Relaxed structures from a DFT study of an O vacancy near the interface of amorphous HfO2 on amorphous InGa3Zn2O8

They can include metastable forms and reference structures, such as a clean host or a free molecule. Learned potentials proposed many of the starting structures, and made any amorphous part.

A reaction's end (Ga30H2Hf40In10O159Zn20), relaxed in HSE06:
261
Lattice="11 0 0 0 11 0 0 0 25.96" pbc="T T T"
O 6.261 8.4 0.015
Ga 0.858 4.83 0.171
O 0.635 1.321 0.396
Ga 1.794 9.349 0.573
O 4.494 5.739 0.743
O 4.285 10.979 0.665
O 0.49 8.072 0.843
O 10.27 5.828 0.926
O 3.431 8.455 0.915
Zn 4.764 1.877 1.008
In 9.745 2.435 1.111
O 7.72 9.956 1.292
Zn 7.295 0.841 1.699
O 1.817 5.503 1.654
O 7.172 5.848 1.707
Zn 7.071 7.964 1.782
In 9.783 9.797 1.832
O 1.032 10.361 1.957
Ga 1.396 1.283 2.15
O 6.22 2.615 2.146
Zn 5.699 4.572 2.099
Ga 4.493 9.771 2.1
O 3.145 2.02 2.189
Ga 0.501 6.761 2.259
O 0.575 3.017 2.389
O 9.011 7.774 2.351
O 9.339 0.852 2.475
Ga 8.879 5.617 2.545
In 3.452 6.764 2.46
O 8.898 3.728 2.557
Zn 2.605 3.839 2.692
O 5.207 8.076 2.864
O 5.768 0.049 2.975
O 1.707 7.845 3.139
O 4.206 4.913 3.368
O 10.581 5.787 3.538
O 3.332 10.168 3.475
Zn 7.549 2.869 3.631
Zn 4.035 1.007 3.72
Ga 1.501 9.65 3.735
Ga 0.133 4.059 3.881
O 10.277 9.642 3.977
O 1.16 0.759 4.083
O 8.173 6.06 4.299
In 10.074 0.789 4.51
O 1.869 4.266 4.548
In 9.028 7.967 4.497
Ga 6.733 10.661 4.468
Ga 5.425 7.889 4.718
O 7.078 8.896 4.678
O 8.009 0.979 4.936
O 3.449 6.903 4.883
O 10.226 2.964 5.042
O 6.579 3.593 5.077
Ga 3.42 5.061 5.147
O 3.672 1.975 5.28
Ga 7.205 5.207 5.561
O 1.59 9.3 5.581
O 5.889 6.457 5.726
O 5.851 0.252 5.964
In 1.882 1.291 6.021
Ga 2.736 8.025 6.131
Zn 5.052 2.933 6.171
O 4.543 8.71 6.32
O 9.714 7.921 6.448
O 10.784 0.345 6.557
Zn 10.997 9.341 6.685
Ga 7.435 1.125 6.761
Ga 10.413 3.421 6.81
O 4.028 4.551 6.813
Ga 4.706 10.397 7.088
O 1.018 2.658 7.327
O 7.97 5.187 7.255
O 10.543 5.167 7.284
O 2.997 0.034 7.378
Zn 5.638 7.249 7.423
O 6.309 2.341 7.561
O 9.071 2.343 7.594
Ga 9.115 6.627 7.61
O 1.996 7.455 7.708
O 8.291 10.791 7.788
Ga 9.903 0.661 8.217
O 7.391 7.666 8.212
Zn 0.902 5.905 8.31
O 5.753 10.406 8.577
In 7.668 3.639 8.71
Ga 4.17 4.722 8.734
O 0.362 9.871 8.667
Ga 7.42 9.432 8.823
O 4.496 6.732 8.886
Ga 2.162 10.401 8.899
Zn 1.739 2.728 9.035
O 3.743 2.92 9.125
Zn 5.451 1.555 9.151
O 10.17 6.92 9.21
O 5.978 4.729 9.383
Ga 2.809 7.43 9.439
O 2.359 5.491 9.609
O 3.399 9.223 9.571
O 1.918 0.835 9.977
Ga 10.691 8.726 10.004
O 9.876 1.055 10.062
O 7.104 2.127 10.113
O 8.919 9.366 10.101
In 6.294 6.654 10.184
O 8.819 4.189 10.474
O 6.383 8.852 10.455
O 1.297 7.861 10.592
Ga 4.824 9.899 10.646
O 4.801 0.712 10.734
Ga 9.515 5.892 10.678
O 1.097 3.213 10.776
Ga 8.253 1.028 10.994
Zn 0.471 0.525 11.173
In 3.337 2.059 11.152
O 8.127 6.923 11.168
Ga 1.878 4.846 11.461
Ga 7.904 8.886 11.636
Zn 7.02 3.49 11.729
O 3.554 4.03 11.747
O 10.924 5.367 11.711
O 0.084 9.644 11.835
O 5.138 6.549 11.9
In 10.248 3.18 12.005
O 7.656 10.762 12.163
Ga 5.107 4.789 12.427
O 4.459 9.353 12.351
O 8.28 2.169 12.525
Ga 1.117 8.062 12.484
O 2.058 6.349 12.787
O 2.862 1.045 12.904
O 0.046 1.361 12.903
Zn 5.651 8.015 13.113
H 7.714 6.055 13.203
O 1.268 3.818 13.327
O 7.534 8.402 13.337
O 10.578 7.457 13.442
Zn 10.388 10.452 13.44
Zn 3.392 10.257 13.561
O 9.671 4.158 13.812
H 7.531 5.721 13.849
Hf 0.167 5.534 13.868
O 2.148 8.584 14.033
Hf 7.428 0.811 14.068
Hf 1.717 2.103 14.09
O 4.4 5.17 14.228
Zn 8.933 7.687 14.439
Hf 3.192 6.824 14.59
O 8.886 10.658 14.685
O 5.72 1.911 14.846
O 4.94 7.834 14.92
O 0.342 10.465 15.123
O 6.186 10.463 15.233
O 8.559 2.064 15.331
O 1.638 5.683 15.304
Hf 5.159 3.753 15.389
O 3.109 10.734 15.424
O 3.145 2.859 15.491
O 10.022 5.843 15.637
Hf 8.919 4.062 15.745
O 6.998 4.721 15.678
O 0.68 1.885 15.8
Hf 9.991 0.75 16.085
O 8.037 7.81 16.122
Hf 1.591 9.324 16.125
Hf 4.761 0.505 16.273
Hf 6.206 8.665 16.341
O 2.765 7.596 16.541
O 0.002 7.997 16.784
O 10.954 3.943 16.993
Hf 0.608 6.051 17.027
Hf 1.873 2.893 17.194
O 5.143 4.008 17.323
O 4.82 9.742 17.494
O 9.987 10.304 17.524
O 5.516 7.142 17.595
O 6.07 1.16 17.686
O 8.432 4.228 17.725
O 3.527 1.694 17.839
Hf 9.117 8.4 17.783
O 9.592 1.765 17.869
Hf 6.792 5.481 17.898
O 2.18 9.958 17.888
O 2.134 4.766 17.981
O 7.392 9.523 17.971
Hf 3.669 8.015 18.388
O 1.092 1.647 18.613
O 8.198 6.744 18.711
Hf 5.262 2.691 18.91
Hf 10.074 3.572 18.873
O 10.751 5.684 18.894
O 1.704 7.473 19.041
Hf 10.185 0.378 19.231
Hf 2.719 0.373 19.314
Hf 6.565 10.925 19.293
O 6.194 4.579 19.571
O 3.859 6.315 19.611
O 10.113 8.32 19.578
O 6.967 1.999 19.874
Hf 1.799 5.569 19.896
O 4.678 0.862 19.98
O 3.493 9.355 20.013
O 8.467 10.741 20.119
O 0.847 10.649 20.167
O 0.775 3.832 20.285
O 8.908 4.433 20.292
O 9.947 2.004 20.444
O 4.168 3.374 20.48
Hf 9.447 6.415 20.457
Hf 0.908 8.666 20.538
O 6.22 9.742 20.956
O 2.397 1.499 21.13
Hf 4.716 5.281 21.213
Hf 7.552 3.288 21.295
O 0.396 6.696 21.289
O 8.083 7.64 21.351
Hf 0.614 2.249 21.513
O 2.665 5.561 21.734
Hf 8.162 9.584 21.827
Hf 4.428 9.022 21.853
O 5.291 7.153 21.991
O 10.31 9.41 21.957
Hf 4.195 1.969 22.061
O 6.599 4.899 22.062
O 2.316 8.389 22.079
O 6.199 2.141 22.533
O 9.102 5.67 22.506
O 4.264 10.928 22.542
O 8.674 2.78 22.914
O 4.208 3.945 22.932
Hf 7.229 6.667 22.974
O 0.491 3.426 23.116
Hf 1.652 6.738 23.072
O 0.449 0.904 23.236
O 7.155 8.716 23.465
O 8.711 10.708 23.497
Hf 9.681 4.301 23.832
Hf 10.707 10.12 23.763
O 3.172 1.669 24.028
O 0.389 8.18 23.983
O 4.253 8.887 24.017
Hf 7.093 2.21 24.42
O 3.102 6.335 24.411
O 0.305 5.758 24.487
O 5.783 5.963 24.49
Hf 3.937 10.817 24.572
O 6.094 0.297 24.706
Hf 1.274 2.145 24.679
Hf 4.138 4.477 24.81
O 8.438 6.693 24.755
O 8.034 3.957 25.012
O 1.918 10.283 24.971
Hf 7.512 9.927 25.133
O 5.418 3 25.419
Hf 10.205 7.332 25.385
Hf 4.623 7.445 25.379
O 10.673 3.468 25.522
O 2.325 3.797 25.474
O 9.63 9.401 25.502
Zn 7.239 5.502 25.804
O 8.22 1.327 25.894

A reaction's end (Ga30H2Hf40In10O159Zn20), relaxed in HSE06:
261
Lattice="11 0 0 0 11 0 0 0 25.96" pbc="T T T"
O 6.284 8.374 0.013
Ga 0.864 4.836 0.174
O 0.625 1.323 0.384
Ga 1.803 9.343 0.556
O 4.506 5.737 0.742
O 4.281 10.976 0.665
O 0.52 8.049 0.821
O 10.266 5.831 0.944
O 3.442 8.447 0.911
Zn 4.755 1.88 0.983
In 9.738 2.422 1.089
O 7.703 9.953 1.312
Zn 7.279 0.841 1.69
O 1.821 5.492 1.666
O 7.185 5.844 1.706
Zn 7.079 7.954 1.781
In 9.775 9.805 1.828
O 1.029 10.351 1.945
Ga 1.396 1.276 2.128
O 6.212 2.609 2.14
Zn 5.697 4.571 2.073
Ga 4.489 9.759 2.089
O 3.146 2.01 2.184
Ga 0.505 6.759 2.257
O 9.029 7.78 2.342
O 0.589 3.008 2.393
In 3.458 6.751 2.445
O 9.344 0.85 2.474
O 8.909 3.714 2.546
Ga 8.901 5.601 2.52
Zn 2.614 3.828 2.696
O 5.211 8.064 2.858
O 5.764 0.039 2.974
O 1.712 7.836 3.143
O 4.22 4.896 3.371
O 10.594 5.78 3.545
O 3.335 10.149 3.475
Zn 7.548 2.87 3.603
Zn 4.04 0.994 3.698
Ga 1.502 9.642 3.726
Ga 0.156 4.054 3.877
O 10.289 9.634 3.982
O 1.169 0.738 4.079
O 8.191 6.046 4.285
Ga 6.745 10.633 4.447
In 10.085 0.783 4.5
In 9.047 7.95 4.484
O 1.888 4.254 4.569
Ga 5.436 7.867 4.7
O 7.089 8.87 4.674
O 8.024 0.939 4.938
O 3.463 6.883 4.88
O 10.249 2.95 5.033
O 6.612 3.565 5.084
Ga 3.449 5.041 5.154
O 3.687 1.939 5.279
Ga 7.22 5.194 5.536
O 1.602 9.288 5.584
O 5.897 6.431 5.707
O 5.863 0.214 5.954
In 1.903 1.238 6.014
Zn 5.071 2.9 6.146
Ga 2.749 8.01 6.116
O 4.563 8.679 6.326
O 9.722 7.897 6.446
O 10.805 0.327 6.565
Ga 7.432 1.068 6.747
Zn 0.002 9.323 6.681
Ga 10.465 3.391 6.794
O 4.08 4.521 6.829
Ga 4.73 10.366 7.09
O 1.067 2.637 7.314
O 10.549 5.135 7.291
O 7.948 5.194 7.258
Zn 5.648 7.234 7.397
O 3.023 10.995 7.385
O 6.324 2.308 7.545
O 9.108 2.327 7.572
Ga 9.145 6.598 7.605
O 2.058 7.41 7.707
O 8.311 10.761 7.784
Ga 9.912 0.651 8.206
O 7.39 7.644 8.23
Zn 0.935 5.886 8.281
In 7.698 3.594 8.625
O 5.778 10.398 8.579
O 0.412 9.799 8.657
Ga 4.22 4.657 8.759
Ga 7.446 9.419 8.843
O 4.561 6.641 8.887
Ga 2.201 10.327 8.898
Zn 1.783 2.656 9.022
O 3.785 2.864 9.149
Zn 5.469 1.505 9.155
O 10.21 6.89 9.199
Ga 2.861 7.381 9.439
O 6.038 4.62 9.569
O 2.39 5.452 9.598
O 3.466 9.169 9.578
O 1.945 0.766 9.97
O 9.908 1.005 10.044
O 7.18 2.034 10.041
Ga 10.731 8.691 10.011
In 6.371 6.659 10.136
O 8.954 9.32 10.104
O 8.854 4.161 10.418
O 6.438 8.853 10.475
O 1.349 7.827 10.59
Ga 9.568 5.862 10.667
Ga 4.864 9.872 10.688
O 4.84 0.691 10.771
O 1.147 3.143 10.769
Ga 8.303 0.954 11.014
Zn 0.486 0.449 11.161
In 3.31 1.969 11.187
O 8.167 6.858 11.155
Zn 7.201 3.496 11.438
Ga 1.859 4.81 11.412
O 3.546 3.984 11.702
O 10.984 5.315 11.674
Ga 7.971 8.832 11.667
O 0.092 9.595 11.841
O 5.202 6.629 11.859
In 10.287 3.138 12.022
O 7.75 10.705 12.22
Ga 4.795 5.009 12.443
O 4.526 9.334 12.391
O 8.278 2.173 12.473
Ga 1.155 8.028 12.483
H 6.135 4.034 12.583
O 10.996 1.31 12.848
O 2.125 6.301 12.787
O 2.825 0.939 12.914
Zn 5.734 8.043 13.199
O 7.633 8.242 13.34
O 1.277 3.721 13.361
O 10.625 7.406 13.405
Zn 10.363 10.413 13.461
Zn 3.469 10.21 13.634
O 9.671 4.227 13.732
Hf 0.239 5.505 13.866
O 2.152 8.585 14.033
Hf 7.434 0.869 14.129
Hf 1.64 1.963 14.124
H 7.3 3.724 14.343
O 4.399 5.23 14.251
Zn 8.989 7.57 14.533
O 5.696 2.041 14.721
Hf 3.206 6.921 14.684
O 8.912 10.696 14.735
O 4.953 7.918 14.969
O 0.479 10.651 15.055
Hf 5.637 4.015 15.243
O 1.671 5.701 15.333
O 6.13 10.633 15.284
O 8.554 2.099 15.382
O 3.114 2.529 15.505
O 3.252 10.624 15.51
Hf 8.763 4.198 15.605
O 10.013 5.897 15.579
O 0.573 2.018 15.825
O 7.054 5.354 15.822
Hf 9.984 0.822 16.126
Hf 4.612 0.952 16.145
O 8.021 8.008 16.128
Hf 1.573 9.407 16.173
Hf 6.189 8.864 16.439
O 2.773 7.688 16.574
O 0.003 8.041 16.718
O 10.982 4.043 17.016
Hf 0.618 6.091 17.048
O 5.328 3.917 17.149
Hf 1.85 2.953 17.188
O 10.128 10.353 17.532
O 5.965 1.199 17.64
O 8.404 4.239 17.622
O 5.508 7.219 17.616
Hf 9.163 8.495 17.757
O 3.497 1.807 17.898
O 9.528 1.777 17.908
Hf 6.831 5.641 17.92
O 4.926 9.739 17.883
O 7.481 9.665 17.946
O 2.156 10.052 17.908
O 2.171 4.83 17.988
Hf 3.688 8.08 18.438
O 1.062 1.751 18.614
O 8.25 6.844 18.687
Hf 10.017 3.619 18.811
Hf 5.259 2.776 18.88
O 10.739 5.746 18.886
O 1.68 7.507 19.01
Hf 6.418 10.914 19.234
Hf 10.081 0.401 19.288
Hf 2.665 0.463 19.339
O 6.074 4.683 19.515
O 10.144 8.405 19.57
O 3.845 6.417 19.669
O 6.917 2.049 19.839
Hf 1.788 5.614 19.904
O 4.624 0.917 20.013
O 3.289 9.401 20.101
O 8.367 10.777 20.137
O 8.825 4.508 20.198
O 0.787 10.743 20.188
O 0.715 3.901 20.29
Hf 9.475 6.468 20.443
O 9.859 2.075 20.463
O 4.133 3.415 20.46
Hf 0.97 8.739 20.519
O 6.145 9.724 20.944
O 2.35 1.572 21.157
Hf 4.724 5.295 21.198
Hf 7.606 3.266 21.282
O 0.412 6.764 21.27
O 8.067 7.658 21.327
Hf 0.559 2.32 21.508
O 2.648 5.572 21.743
Hf 8.109 9.602 21.816
Hf 4.378 9.027 21.873
O 10.262 9.46 21.944
Hf 4.192 1.986 22.022
O 6.622 4.887 22.021
O 5.291 7.159 22.019
O 2.292 8.412 22.149
O 9.131 5.664 22.442
O 6.21 2.143 22.515
O 4.228 10.943 22.537
O 8.679 2.808 22.94
O 4.221 3.953 22.916
Hf 7.233 6.655 22.936
O 0.461 3.467 23.13
Hf 1.633 6.744 23.072
O 0.413 0.929 23.236
O 7.193 8.687 23.492
O 8.665 10.736 23.5
Hf 10.659 10.144 23.741
Hf 9.644 4.365 23.872
O 3.157 1.692 24.031
O 0.329 8.191 23.964
O 4.274 8.908 24.024
Hf 7.093 2.197 24.402
O 3.103 6.345 24.41
O 0.311 5.778 24.511
O 5.788 5.954 24.479
Hf 3.919 10.843 24.564
O 6.074 0.3 24.702
Hf 1.256 2.165 24.66
O 8.492 6.551 24.705
Hf 4.132 4.473 24.788
O 1.922 10.28 24.965
O 8.022 3.919 25.057
Hf 7.494 9.936 25.142
O 5.411 2.998 25.41
Hf 10.194 7.346 25.387
Hf 4.632 7.443 25.358
O 10.668 3.485 25.531
O 2.323 3.807 25.471
O 9.6 9.395 25.509
Zn 7.214 5.482 25.801
O 8.21 1.293 25.892

A reaction's end (Ga30H2Hf40In10O159Zn20), relaxed in r2SCAN:
261
Lattice="11 0 0 0 11 0 0 0 25.96" pbc="T T T"
O 6.291 8.365 0.012
Ga 0.869 4.825 0.192
O 0.622 1.309 0.37
Ga 1.813 9.334 0.545
O 4.514 5.721 0.745
O 4.273 10.969 0.663
O 0.537 8.03 0.811
O 3.449 8.435 0.913
Zn 4.763 1.87 0.975
O 10.269 5.813 0.954
In 9.726 2.418 1.077
O 7.689 9.944 1.33
Zn 7.273 0.838 1.702
O 1.829 5.488 1.684
O 7.183 5.846 1.705
Zn 7.083 7.95 1.784
In 9.784 9.804 1.817
O 1.04 10.345 1.934
Ga 1.401 1.276 2.114
O 6.214 2.603 2.137
Zn 5.704 4.558 2.069
Ga 4.495 9.751 2.087
O 3.156 2.007 2.174
Ga 0.505 6.76 2.266
O 9.043 7.773 2.326
O 0.593 3.016 2.374
O 9.341 0.847 2.466
Ga 8.901 5.589 2.515
In 3.464 6.746 2.458
O 8.903 3.703 2.552
Zn 2.631 3.82 2.697
O 5.229 8.059 2.856
O 5.765 0.041 2.974
O 1.704 7.838 3.161
O 4.239 4.878 3.379
O 3.346 10.141 3.483
Zn 7.55 2.851 3.61
O 10.59 5.784 3.563
Zn 4.052 0.99 3.694
Ga 1.503 9.647 3.728
Ga 0.165 4.054 3.873
O 10.309 9.632 3.986
O 1.177 0.742 4.059
O 8.173 6.043 4.273
Ga 6.752 10.632 4.448
In 10.089 0.789 4.494
In 9.068 7.937 4.478
O 1.895 4.244 4.57
Ga 5.45 7.867 4.702
O 7.105 8.868 4.686
O 8.023 0.956 4.925
O 3.465 6.877 4.874
O 10.243 2.954 5.026
O 6.614 3.546 5.091
Ga 3.463 5.028 5.161
O 3.69 1.955 5.259
Ga 7.216 5.183 5.531
O 1.621 9.314 5.596
O 5.89 6.42 5.709
O 5.87 0.221 5.956
In 1.908 1.234 6.008
Zn 5.07 2.887 6.149
Ga 2.751 8.008 6.113
O 4.57 8.676 6.331
O 9.738 7.896 6.448
O 10.821 0.331 6.555
Ga 7.451 1.082 6.748
Zn 0.006 9.324 6.671
Ga 10.464 3.39 6.79
O 4.086 4.512 6.84
Ga 4.737 10.367 7.093
O 1.078 2.656 7.306
O 10.542 5.136 7.294
O 7.939 5.196 7.257
O 3.036 0.013 7.395
Zn 5.65 7.229 7.397
O 6.317 2.308 7.548
O 9.11 2.31 7.562
Ga 9.138 6.604 7.608
O 2.048 7.414 7.706
O 8.326 10.752 7.773
Ga 9.937 0.629 8.216
O 7.398 7.644 8.227
Zn 0.939 5.871 8.279
In 7.706 3.59 8.622
O 5.783 10.402 8.589
O 0.392 9.821 8.65
Ga 4.216 4.649 8.769
Ga 7.45 9.426 8.844
O 4.564 6.637 8.883
Ga 2.199 10.327 8.894
Zn 1.772 2.658 9.018
Zn 5.461 1.5 9.15
O 3.783 2.85 9.142
O 10.216 6.899 9.197
Ga 2.862 7.381 9.439
O 6.039 4.602 9.598
O 2.389 5.453 9.597
O 3.474 9.169 9.564
O 1.936 0.764 9.968
O 7.182 2.019 10.029
Ga 10.726 8.696 10.011
O 9.919 1.023 10.055
In 6.376 6.659 10.134
O 8.952 9.333 10.108
O 8.856 4.161 10.418
O 6.441 8.851 10.481
O 1.351 7.841 10.586
Ga 9.574 5.867 10.665
Ga 4.866 9.874 10.686
O 4.851 0.696 10.782
O 1.162 3.139 10.769
Ga 8.301 0.942 11.013
Zn 0.496 0.45 11.179
In 3.304 1.974 11.189
O 8.174 6.86 11.172
Zn 7.171 3.49 11.418
Ga 1.865 4.815 11.419
O 3.558 3.997 11.69
O 10.99 5.315 11.67
Ga 7.975 8.825 11.68
O 0.082 9.601 11.847
O 5.189 6.65 11.856
In 10.271 3.135 11.998
O 7.757 10.695 12.23
Ga 4.811 5.019 12.437
O 4.514 9.333 12.392
O 8.247 2.175 12.471
Ga 1.154 8.04 12.483
H 6.153 4.059 12.575
O 2.124 6.311 12.785
O 2.805 0.925 12.911
O 10.968 1.311 12.853
Zn 5.726 8.049 13.205
O 1.28 3.721 13.357
O 10.617 7.409 13.401
O 7.624 8.239 13.36
Zn 10.329 10.402 13.459
Zn 3.472 10.214 13.641
O 9.665 4.226 13.724
Hf 0.232 5.504 13.867
O 2.145 8.597 14.038
Hf 7.424 0.877 14.124
Hf 1.625 1.958 14.126
O 4.386 5.241 14.243
H 7.287 3.736 14.338
Zn 8.994 7.569 14.542
O 5.685 2.045 14.703
Hf 3.198 6.927 14.681
O 8.897 10.689 14.747
O 4.942 7.932 14.972
O 0.473 10.667 15.036
Hf 5.622 4.021 15.229
O 1.668 5.693 15.332
O 6.118 10.636 15.277
O 8.54 2.109 15.379
O 3.11 2.54 15.497
O 3.245 10.63 15.512
Hf 8.743 4.214 15.59
O 10.004 5.91 15.577
O 0.563 2.026 15.833
O 7.036 5.376 15.806
Hf 9.973 0.832 16.124
Hf 4.604 0.966 16.14
O 8.01 8.008 16.127
Hf 1.556 9.422 16.167
Hf 6.184 8.879 16.432
O 2.751 7.688 16.577
O 10.991 8.055 16.702
O 10.987 4.061 17.014
Hf 0.629 6.116 17.05
O 5.311 3.918 17.134
Hf 1.848 2.971 17.187
O 10.138 10.365 17.532
O 5.965 1.209 17.632
O 8.393 4.248 17.609
O 5.492 7.232 17.611
Hf 9.159 8.507 17.753
O 3.49 1.813 17.897
O 9.511 1.787 17.907
Hf 6.825 5.665 17.908
O 7.482 9.686 17.94
O 4.917 9.756 17.884
O 2.14 10.07 17.905
O 2.183 4.843 17.995
Hf 3.68 8.095 18.434
O 1.048 1.777 18.623
O 8.24 6.86 18.683
Hf 10.008 3.631 18.797
Hf 5.257 2.793 18.872
O 10.729 5.762 18.874
O 1.666 7.517 19.001
Hf 6.414 10.928 19.233
Hf 10.069 0.411 19.291
Hf 2.659 0.476 19.339
O 6.048 4.715 19.493
O 10.14 8.421 19.566
O 3.842 6.449 19.683
O 6.921 2.064 19.826
Hf 1.786 5.624 19.907
O 4.623 0.924 20.015
O 3.27 9.415 20.101
O 8.359 10.789 20.145
O 8.806 4.522 20.18
O 0.775 10.761 20.196
O 0.701 3.919 20.291
Hf 9.473 6.472 20.439
O 9.827 2.094 20.472
O 4.124 3.421 20.452
Hf 0.967 8.751 20.52
O 6.136 9.72 20.94
O 2.345 1.583 21.159
Hf 4.734 5.297 21.191
Hf 7.642 3.244 21.284
O 0.408 6.77 21.268
O 8.06 7.657 21.321
Hf 0.549 2.33 21.503
O 2.648 5.566 21.745
Hf 8.102 9.602 21.82
Hf 4.37 9.02 21.869
O 10.255 9.459 21.943
Hf 4.194 1.989 22.017
O 6.638 4.871 22.009
O 5.298 7.154 22.028
O 2.288 8.412 22.157
O 9.144 5.657 22.432
O 6.219 2.126 22.504
O 4.219 10.938 22.526
O 4.235 3.954 22.914
Hf 7.24 6.642 22.935
O 8.694 2.798 22.959
O 0.467 3.478 23.125
Hf 1.63 6.735 23.075
O 0.41 0.929 23.226
O 7.21 8.674 23.506
O 8.658 10.747 23.501
Hf 10.655 10.145 23.742
Hf 9.641 4.375 23.889
O 3.162 1.695 24.026
O 0.313 8.184 23.959
O 4.281 8.901 24.022
Hf 7.101 2.176 24.396
O 3.104 6.339 24.41
O 0.317 5.773 24.523
O 5.798 5.939 24.477
Hf 1.256 2.161 24.65
Hf 3.916 10.839 24.556
O 6.061 0.289 24.691
O 8.502 6.501 24.704
Hf 4.137 4.459 24.793
O 1.915 10.269 24.946
O 8.03 3.889 25.091
Hf 7.49 9.94 25.153
O 5.419 2.98 25.403
Hf 10.19 7.34 25.392
Hf 4.639 7.433 25.355
O 10.674 3.478 25.525
O 2.328 3.799 25.481
O 9.595 9.392 25.516
Zn 7.202 5.456 25.808
O 8.203 1.247 25.886
